Relaxed point defects in Nb2SnB (P63/mmc)

Each is one defect in a periodic cell, named by the atoms that it adds and removes. Nearby atoms may have rearranged, and its site needn't be the most stable one. Unless it was free, the lattice is the bulk crystal's, which may come from another functional.

One interstitial H atom (B6HNb12Sn6), relaxed in r2SCAN with the lattice free:
25
Lattice="-4.9792 -2.8747 0 4.9792 -2.8747 0 0 0 13.8566" pbc="T T T"
Nb 0 -3.829 1.119
Nb -1.665 -0.962 1.119
Nb 1.664 -0.962 1.119
Sn -3.32 -1.918 3.377
Sn 0 -1.917 3.377
Sn 3.32 -1.918 3.377
Nb 0 -3.833 5.633
Nb -1.661 -0.96 5.633
Nb 1.661 -0.96 5.633
B -1.66 -2.876 6.846
B 1.66 -2.876 6.846
B 0 -0.001 6.842
Nb -3.323 -1.92 8.059
Nb 0 -1.914 8.059
Nb 3.323 -1.92 8.059
Sn 0 -3.813 10.301
Sn -1.678 -0.97 10.301
Sn 1.678 -0.97 10.301
H 0 -0.001 12.353
Nb -3.293 -1.902 12.561
Nb 0 -1.948 12.561
Nb 3.293 -1.902 12.561
B -1.66 -2.876 13.78
B 1.66 -2.876 13.78
B 0 -0.001 13.818
